Relaxed crystal structures

Ti3Mn2Cd (P4/mmm), relaxed in r2SCAN:
{"group": "P4/mmm", "cell": {"a": 3.01, "c": 9.926}, "sites": [["Ti", "1a", 0, 0, 0], ["Ti", "2g", 0, 0, 0.2868], ["Mn", "2h", 0.5, 0.5, 0.1554], ["Cd", "1d", 0.5, 0.5, 0.5]]}

ThMn2Co3 (P6/mmm), relaxed in OFR2:
{"group": "P6/mmm", "cell": {"a": 5.063, "c": 3.849}, "sites": [["Th", "1a", 0, 0, 0], ["Mn", "2c", "1/3", "2/3", 0], ["Co", "3g", 0.5, 0, 0.5]]}

Mn2Co3Ga (Cmmm), relaxed in r2SCAN:
{"group": "Cmmm", "cell": {"a": 4.021, "b": 12.115, "c": 5.814}, "sites": [["Mn", "2a", 0, 0, 0], ["Mn", "2d", 0, 0, 0.5], ["Mn", "4i", 0, 0.3373, 0], ["Co", "4l", 0, 0.5, 0.2441], ["Co", "8n", 0, 0.1696, 0.2482], ["Ga", "4j", 0, 0.3404, 0.5]]}

Mn2CuAl3 (Cmmm), relaxed in r2SCAN:
{"group": "Cmmm", "cell": {"a": 3.873, "b": 11.742, "c": 3.561}, "sites": [["Mn", "4i", 0, 0.3339, 0], ["Cu", "2a", 0, 0, 0], ["Al", "2c", 0.5, 0, 0.5], ["Al", "4j", 0, 0.1667, 0.5]]}

Mn2CuAl3 (Cmmm), no spin, relaxed in r2SCAN:
{"group": "Cmmm", "cell": {"a": 3.997, "b": 11.958, "c": 3.086}, "sites": [["Mn", "4i", 0, 0.3449, 0], ["Cu", "2a", 0, 0, 0], ["Al", "2c", 0.5, 0, 0.5], ["Al", "4j", 0, 0.1772, 0.5]]}

VMn2Ge3 (Cmmm), relaxed in r2SCAN:
{"group": "Cmmm", "cell": {"a": 5.173, "b": 8.912, "c": 4.157}, "sites": [["Mn", "4e", 0.25, 0.25, 0], ["V", "2a", 0, 0, 0], ["Ge", "2b", 0.5, 0, 0], ["Ge", "4j", 0, 0.1721, 0.5]]}
